Relaxed structures: P63/mmc NbSe2(0001) on R-3c TeO3(11-20)

11 cells of NbSe2(0001) on 3 of TeO3(11-20), with [14-50] along [1-102]; the film is strained by −0.4% and −3.3% in the plane and +1.3% along its normal. The learned potential PET-MAD placed the film on the substrate, for up to three pairs of terminations. DFT then relaxed up to 6 Å on each side of the interface, with the rest of the substrate held and the rest of the film rigid, and the same atoms of each slab alone.

The interface (22 Nb, 144 O, 44 Se and 48 Te atoms), relaxed in r2SCAN+rVV10:
258
Lattice="5.7602 7.096 0 -9.7833 7.096 0 0 0 44.8" pbc="T T F"
O -1.854 4.417 6.612
O 3.327 4.417 6.612
O -1.275 11.513 6.612
O -3.364 4.467 6.943
O 1.818 4.467 6.943
O -2.784 11.563 6.943
O -2.455 1.899 7.565
O -7.058 8.995 7.565
O -1.876 8.995 7.565
Te -7.199 7.064 8.269
Te -2.018 7.065 8.269
Te 3.163 7.065 8.269
Te -2.281 3.609 8.35
Te 2.901 3.609 8.35
Te -1.702 10.705 8.35
O -0.56 3.082 9.046
O -8.893 7.55 9.027
O -3.711 7.55 9.027
O 1.47 7.55 9.027
O -5.162 10.178 9.046
O 0.019 10.178 9.046
O -7.282 5.298 9.204
O -2.101 5.298 9.204
O 3.08 5.298 9.204
O -6.21 7.65 9.807
O -1.029 7.65 9.807
O 4.152 7.65 9.807
O -3.277 2.973 9.866
O 1.904 2.973 9.866
O -2.698 10.069 9.866
O -4.716 5.318 9.985
O 0.465 5.318 9.985
O -4.137 12.414 9.985
Te -4.891 3.552 10.729
Te 0.29 3.552 10.729
Te -4.6 7.089 10.717
Te 0.582 7.089 10.717
Te -4.312 10.648 10.729
Te -4.021 14.185 10.717
O 0.133 1.767 11.422
O -4.469 8.863 11.422
O 0.712 8.863 11.422
O -1.356 4.05 11.573
O -8.136 6.601 11.57
O -2.955 6.601 11.57
O 2.226 6.601 11.57
O -5.958 11.146 11.573
O -0.777 11.146 11.573
O -3.938 4.079 12.308
O 1.243 4.079 12.308
O -5.563 6.564 12.29
O -0.382 6.565 12.29
O 4.799 6.565 12.29
O -3.359 11.175 12.308
O -2.448 1.775 12.46
O -7.05 8.871 12.46
O -1.869 8.871 12.46
Te -2.301 3.548 13.188
Te 2.88 3.548 13.188
Te -7.193 7.096 13.188
Te -2.012 7.096 13.188
Te 3.17 7.096 13.188
Te -1.722 10.644 13.188
O -7.337 5.322 13.874
O -2.156 5.322 13.874
O 3.025 5.322 13.874
O -0.682 3.049 14.065
O -8.812 7.595 14.065
O -3.63 7.595 14.065
O 1.551 7.595 14.065
O -5.284 10.145 14.065
O -0.103 10.145 14.065
O -3.273 3.049 14.752
O 1.908 3.049 14.752
O -6.221 7.595 14.752
O -1.04 7.595 14.752
O 4.141 7.595 14.752
O -2.694 10.145 14.752
O -4.747 5.322 14.943
O 0.434 5.322 14.943
O -4.168 12.418 14.943
Te 0 0 15.629
Te -4.892 3.548 15.629
Te 0.29 3.548 15.629
Te -4.602 7.096 15.629
Te 0.579 7.096 15.629
Te -4.313 10.644 15.629
O 0.145 1.774 16.316
O -4.457 8.87 16.316
O 0.724 8.87 16.316
O -1.329 4.047 16.507
O -8.165 6.597 16.507
O -2.983 6.597 16.507
O 2.198 6.597 16.507
O -5.931 11.143 16.507
O -0.75 11.143 16.507
O -3.92 4.047 17.193
O 1.261 4.047 17.193
O -5.574 6.597 17.193
O -0.393 6.597 17.193
O 4.788 6.597 17.193
O -3.341 11.143 17.193
O -2.446 1.774 17.384
O -7.048 8.87 17.384
O -1.867 8.87 17.384
Te -2.301 3.548 18.071
Te 2.88 3.548 18.071
Te -7.193 7.096 18.071
Te -2.012 7.096 18.071
Te 3.17 7.096 18.071
Te -1.722 10.644 18.071
O -7.337 5.322 18.757
O -2.156 5.322 18.757
O 3.025 5.322 18.757
O -0.682 3.049 18.948
O -8.812 7.595 18.948
O -3.63 7.595 18.948
O 1.551 7.595 18.948
O -5.284 10.145 18.948
O -0.103 10.145 18.948
O -3.273 3.049 19.635
O 1.908 3.049 19.635
O -6.221 7.595 19.635
O -1.04 7.595 19.635
O 4.141 7.595 19.635
O -2.694 10.145 19.635
O -4.747 5.322 19.826
O 0.434 5.322 19.826
O -4.168 12.418 19.826
Te 0 0 20.512
Te -4.892 3.548 20.512
Te 0.29 3.548 20.512
Te -4.602 7.096 20.512
Te 0.579 7.096 20.512
Te -4.313 10.644 20.512
O 0.135 1.777 21.206
O -4.453 8.87 21.205
O 0.722 8.873 21.205
O -1.339 4.073 21.374
O -8.155 6.603 21.385
O -2.976 6.579 21.377
O 2.2 6.602 21.405
O -5.932 11.15 21.415
O -0.748 11.147 21.409
O -3.941 4.033 22.105
O 1.243 4.043 22.098
O -5.588 6.606 22.076
O -0.388 6.629 22.108
O 4.803 6.572 22.072
O -3.365 11.119 22.108
O -2.444 1.781 22.24
O -7.048 8.884 22.302
O -1.863 8.871 22.282
Te -2.299 3.545 22.937
Te 2.87 3.554 22.985
Te -7.208 7.096 22.994
Te -2.045 7.092 22.967
Te 3.219 7.104 22.961
Te -1.729 10.638 22.972
O -2.146 5.306 23.654
O 2.949 5.344 23.656
O -1.647 12.398 23.66
O -0.671 3.021 23.78
O -8.835 7.63 23.804
O -3.638 7.618 23.821
O 1.63 7.719 23.848
O -5.331 10.108 23.912
O -0.13 10.082 23.892
O -4.835 5.324 24.425
O 0.441 5.424 24.546
O -3.189 3.11 24.616
O -6.264 7.52 24.592
O -1.12 7.59 24.602
O 4.127 7.601 24.553
O -2.645 10.189 24.628
O -4.409 12.435 24.585
O 1.939 3.145 24.651
Te 0.59 7.101 25.274
Te 0.21 3.527 25.387
Te -4.871 3.641 25.366
Te -4.573 6.955 25.399
Te -4.314 10.676 25.422
Te -3.97 14.111 25.421
O 0.145 1.718 26.097
O -4.56 8.7 26.073
O 0.69 8.726 26.135
O -8.344 6.338 26.335
O -3.096 6.267 26.278
O 1.569 6.309 26.807
O -5.71 6.01 26.93
O 4.498 6.776 26.988
O -0.858 5.846 27.774
Se -3.195 3.094 28.33
Se -2.34 6.449 28.422
Se -0.909 9.532 28.428
Se -6.242 11.305 28.549
Se 0.304 3.539 28.571
Se 1.471 6.88 28.572
Se 4.745 7.404 28.634
Se -2.98 12.038 28.64
Se -5.455 5.77 28.68
Se -7.463 8.195 28.651
Se -4.152 8.955 28.694
Nb -0.342 5.6 29.946
Nb 0.963 8.972 30.017
Nb -1.42 2.513 30.078
Nb -3.453 4.935 30.117
Nb 3.248 6.064 30.221
Nb -1.147 11.313 30.241
Nb 2.055 3.058 30.339
Nb -8.911 6.832 30.317
Nb -2.295 8.28 30.288
Nb -5.597 7.749 30.361
Nb -4.433 10.784 30.412
Se 1.266 6.907 31.58
Se -3.238 3.016 31.796
Se 0.059 3.743 31.801
Se -5.334 5.604 31.771
Se -2 6.23 31.846
Se 4.659 7.615 31.752
Se -0.712 9.45 31.93
Se -7.503 8.209 32.025
Se -2.876 12.067 32.031
Se 3.466 4.353 32.073
Se -4.074 8.857 32.098
Se 0.395 1.71 34.956
Se -1.75 4.29 34.956
Se 1.6 4.935 34.956
Se -7.244 6.225 34.956
Se -3.894 6.87 34.956
Se -0.544 7.516 34.956
Se 2.805 8.161 34.956
Se -6.038 9.451 34.956
Se -2.689 10.096 34.956
Se 0.661 10.741 34.956
Se -4.833 12.676 34.956
Nb -1.449 2.35 36.626
Nb 1.901 2.995 36.626
Nb -3.593 4.93 36.626
Nb -0.244 5.575 36.626
Nb 3.106 6.22 36.626
Nb -9.088 6.865 36.626
Nb -5.738 7.511 36.626
Nb -2.388 8.156 36.626
Nb 0.962 8.801 36.626
Nb -4.533 10.736 36.626
Nb -1.183 11.381 36.626
Se 0.395 1.708 38.32
Se -1.749 4.289 38.32
Se 1.601 4.934 38.32
Se -7.244 6.224 38.32
Se -3.894 6.869 38.32
Se -0.544 7.514 38.32
Se 2.806 8.159 38.32
Se -6.038 9.449 38.32
Se -2.689 10.095 38.32
Se 0.661 10.74 38.32
Se -4.833 12.675 38.32

The strained slab of P63/mmc NbSe2(0001) alone (22 Nb and 44 Se atoms), relaxed in r2SCAN+rVV10:
66
Lattice="5.7602 7.096 0 -9.7833 7.096 0 0 0 23.04" pbc="T T F"
Se -3.224 2.985 6.645
Se 0.125 3.631 6.645
Se -5.367 5.567 6.646
Se -2.019 6.211 6.646
Se 1.33 6.856 6.645
Se 4.68 7.502 6.645
Se -7.514 8.147 6.644
Se -4.163 8.792 6.647
Se -0.813 9.437 6.646
Se -6.309 11.373 6.645
Se -2.958 12.017 6.647
Nb -1.369 2.352 8.336
Nb 1.98 2.996 8.336
Nb -3.513 4.929 8.336
Nb -0.165 5.576 8.336
Nb 3.185 6.224 8.336
Nb -9.008 6.868 8.336
Nb -5.662 7.514 8.336
Nb -2.306 8.156 8.336
Nb 1.042 8.802 8.336
Nb -4.456 10.738 8.336
Nb -1.101 11.384 8.336
Se -3.224 2.99 10.014
Se 0.125 3.636 10.014
Se 3.475 4.281 10.013
Se -5.368 5.572 10.013
Se -2.019 6.216 10.013
Se 1.33 6.861 10.013
Se 4.68 7.506 10.013
Se -7.514 8.151 10.014
Se -4.163 8.796 10.012
Se -0.814 9.442 10.013
Se -2.958 12.022 10.012
Se 0.39 1.725 12.995
Se -1.754 4.305 12.995
Se 1.596 4.95 12.995
Se -7.248 6.24 12.995
Se -3.899 6.885 12.995
Se -0.549 7.53 12.995
Se 2.801 8.176 12.995
Se -6.043 9.466 12.995
Se -2.693 10.111 12.995
Se 0.656 10.756 12.995
Se -4.838 12.691 12.995
Nb -1.453 2.365 14.665
Nb 1.896 3.01 14.665
Nb -3.598 4.945 14.665
Nb -0.248 5.59 14.665
Nb 3.102 6.235 14.665
Nb -9.092 6.88 14.665
Nb -5.742 7.526 14.665
Nb -2.393 8.171 14.665
Nb 0.957 8.816 14.665
Nb -4.537 10.751 14.665
Nb -1.187 11.396 14.665
Se 0.391 1.723 16.359
Se -1.754 4.304 16.359
Se 1.596 4.949 16.359
Se -7.248 6.239 16.359
Se -3.898 6.884 16.359
Se -0.549 7.529 16.359
Se 2.801 8.174 16.359
Se -6.043 9.464 16.359
Se -2.693 10.11 16.359
Se 0.657 10.755 16.359
Se -4.838 12.69 16.359

The interface (22 Nb, 144 O, 44 Se and 48 Te atoms), relaxed in r2SCAN+rVV10:
258
Lattice="5.7602 7.096 0 -9.7833 7.096 0 0 0 44.8" pbc="T T F"
O -3.162 4.257 6.501
O 2.019 4.257 6.501
O -6.312 6.38 6.513
O -1.131 6.38 6.513
O 4.05 6.38 6.513
O -2.583 11.353 6.501
O -7.05 8.867 7.236
O -1.869 8.867 7.236
O 3.312 8.867 7.236
Te -2.373 3.589 7.959
Te 2.809 3.589 7.959
Te -7.122 7.051 7.959
Te -1.941 7.051 7.959
Te 3.241 7.051 7.959
Te -1.793 10.685 7.959
O -0.626 3.103 8.662
O -8.868 7.541 8.664
O -3.687 7.541 8.664
O 1.494 7.541 8.664
O -5.228 10.199 8.662
O -0.047 10.199 8.662
O -2.162 5.32 8.846
O 3.019 5.32 8.846
O -1.583 12.416 8.846
O -3.311 2.97 9.502
O 1.87 2.97 9.502
O -6.183 7.674 9.501
O -1.002 7.674 9.501
O 4.18 7.674 9.501
O -2.732 10.066 9.502
O -4.752 5.321 9.621
O 0.429 5.321 9.621
O -4.173 12.417 9.621
Te 0.261 3.556 10.357
Te -9.757 7.085 10.355
Te -4.576 7.085 10.355
Te 0.605 7.085 10.355
Te -4.341 10.652 10.357
Te 0.84 10.652 10.357
O 0.143 1.774 11.058
O -4.459 8.87 11.058
O 0.722 8.87 11.058
O -1.375 4.053 11.209
O -8.122 6.593 11.21
O -2.94 6.593 11.21
O 2.241 6.593 11.21
O -5.977 11.149 11.209
O -0.796 11.149 11.209
O -3.942 4.075 11.934
O 1.24 4.076 11.934
O -5.551 6.572 11.937
O -0.369 6.572 11.937
O 4.812 6.572 11.937
O -3.363 11.171 11.934
O -2.445 1.774 12.101
O -7.047 8.87 12.101
O -1.866 8.87 12.101
Te -2.301 3.548 12.826
Te 2.88 3.548 12.826
Te -7.193 7.096 12.826
Te -2.012 7.096 12.826
Te 3.17 7.096 12.826
Te -1.722 10.644 12.826
O -7.337 5.322 13.513
O -2.156 5.322 13.513
O 3.025 5.322 13.513
O -0.682 3.049 13.704
O -8.812 7.595 13.704
O -3.63 7.595 13.704
O 1.551 7.595 13.704
O -5.284 10.145 13.704
O -0.103 10.145 13.704
O -3.273 3.049 14.39
O 1.908 3.049 14.39
O -6.221 7.595 14.39
O -1.04 7.595 14.39
O 4.141 7.595 14.39
O -2.694 10.145 14.39
O -4.747 5.322 14.582
O 0.434 5.322 14.582
O -4.168 12.418 14.582
Te 0 0 15.268
Te -4.892 3.548 15.268
Te 0.29 3.548 15.268
Te -4.602 7.096 15.268
Te 0.579 7.096 15.268
Te -4.313 10.644 15.268
O 0.145 1.774 15.954
O -4.457 8.87 15.954
O 0.724 8.87 15.954
O -1.329 4.047 16.145
O -8.165 6.597 16.145
O -2.983 6.597 16.145
O 2.198 6.597 16.145
O -5.931 11.143 16.145
O -0.75 11.143 16.145
O -3.92 4.047 16.832
O 1.261 4.047 16.832
O -5.574 6.597 16.832
O -0.393 6.597 16.832
O 4.788 6.597 16.832
O -3.341 11.143 16.832
O -2.446 1.774 17.023
O -7.048 8.87 17.023
O -1.867 8.87 17.023
Te -2.301 3.548 17.709
Te 2.88 3.548 17.709
Te -7.193 7.096 17.709
Te -2.012 7.096 17.709
Te 3.17 7.096 17.709
Te -1.722 10.644 17.709
O -7.337 5.322 18.396
O -2.156 5.322 18.396
O 3.025 5.322 18.396
O -0.682 3.049 18.587
O -8.812 7.595 18.587
O -3.63 7.595 18.587
O 1.551 7.595 18.587
O -5.284 10.145 18.587
O -0.103 10.145 18.587
O -3.273 3.049 19.273
O 1.908 3.049 19.273
O -6.221 7.595 19.273
O -1.04 7.595 19.273
O 4.141 7.595 19.273
O -2.694 10.145 19.273
O -4.747 5.322 19.465
O 0.434 5.322 19.465
O -4.168 12.418 19.465
Te 0 0 20.151
Te -4.892 3.548 20.151
Te 0.29 3.548 20.151
Te -4.602 7.096 20.151
Te 0.579 7.096 20.151
Te -4.313 10.644 20.151
O 0.147 1.771 20.845
O -4.46 8.873 20.845
O 0.725 8.87 20.844
O -8.152 6.574 21.015
O 2.208 6.596 21.033
O -0.762 11.144 21.032
O -5.945 11.162 21.014
O -1.322 4.048 21.058
O -2.989 6.594 21.057
O -3.916 4.006 21.75
O 1.231 4.04 21.733
O -5.544 6.604 21.734
O 4.81 6.586 21.727
O -3.364 11.156 21.726
O -0.395 6.638 21.75
O -7.05 8.869 21.859
O -2.389 1.767 21.955
O -1.922 8.876 21.951
Te -2.278 3.547 22.645
Te 2.862 3.536 22.576
Te -7.175 7.105 22.576
Te -2.034 7.098 22.644
Te 3.199 7.075 22.607
Te -1.756 10.663 22.606
O -7.293 5.335 23.293
O -2.153 5.323 23.319
O 2.976 5.308 23.292
O -8.789 7.65 23.422
O 1.597 7.685 23.449
O -5.309 10.08 23.42
O -0.151 10.056 23.442
O -0.704 3.035 23.596
O -3.609 7.613 23.589
O -4.172 12.413 24.022
O -4.643 5.282 24.14
O 1.974 3.069 24.209
O 0.34 5.367 24.16
O -6.29 7.569 24.213
O -3.194 3.078 24.309
O 4.075 7.477 24.281
O -1.12 7.567 24.311
O -2.636 10.266 24.278
Te 0.63 7.074 24.946
Te 0.817 10.674 24.935
Te -4.412 10.729 24.959
Te -3.939 14.098 24.954
Te 0.352 3.583 25.118
Te -4.662 7.054 25.11
O 0.091 1.635 25.723
O 0.721 8.877 25.707
O -4.394 9.002 25.735
O -5.433 11.484 26.231
O -2.98 13.322 26.26
O -5.728 4.31 26.373
O 1.4 6.364 26.402
O -1.283 3.934 27.235
O -3.149 6.55 27.287
Se 0.982 1.351 28.721
Se 3.342 7.813 28.705
Se -2.1 9.761 28.737
Se 1.24 10.372 28.736
Se 2.199 4.588 28.755
Se -6.705 5.839 28.755
Se 0.026 7.205 28.753
Se -5.469 9.112 28.766
Se -4.228 12.313 28.775
Se -1.166 3.935 28.906
Se -3.269 6.548 28.957
Nb -0.876 1.794 30.431
Nb 0.414 5.326 30.438
Nb 3.767 5.936 30.43
Nb -7.34 9.727 30.45
Nb -3.954 10.367 30.448
Nb -3.147 4.447 30.499
Nb -8.575 6.576 30.465
Nb -5.344 7.157 30.451
Nb -1.708 7.936 30.5
Nb 1.513 8.455 30.468
Nb -0.561 11.005 30.463
Se -1.127 3.917 31.972
Se -3.339 6.543 31.985
Se 2.217 4.589 32.106
Se -5.47 9.113 32.133
Se 0.975 1.366 32.181
Se -6.711 5.845 32.156
Se 0.051 7.168 32.191
Se 3.356 7.801 32.164
Se -2.127 9.791 32.181
Se 1.203 10.347 32.228
Se -4.257 12.323 32.151
Se -2.64 2.683 35.187
Se 0.71 3.328 35.187
Se -4.785 5.263 35.187
Se -1.435 5.908 35.187
Se 1.915 6.553 35.187
Se 5.264 7.198 35.187
Se -6.929 7.843 35.187
Se -3.58 8.488 35.187
Se -0.23 9.133 35.187
Se -5.724 11.069 35.187
Se -2.374 11.714 35.187
Nb -0.797 2.042 36.858
Nb -2.941 4.623 36.858
Nb 0.409 5.268 36.858
Nb 3.759 5.913 36.858
Nb -8.435 6.558 36.858
Nb -5.086 7.203 36.858
Nb -1.736 7.848 36.858
Nb 1.614 8.493 36.858
Nb -7.23 9.784 36.858
Nb -3.88 10.429 36.858
Nb -0.53 11.074 36.858
Se -2.641 2.684 38.551
Se 0.709 3.329 38.551
Se -4.785 5.264 38.551
Se -1.435 5.909 38.551
Se 1.915 6.555 38.551
Se 5.264 7.2 38.551
Se -6.93 7.845 38.551
Se -3.58 8.49 38.551
Se -0.23 9.135 38.551
Se -5.724 11.07 38.551
Se -2.375 11.715 38.551
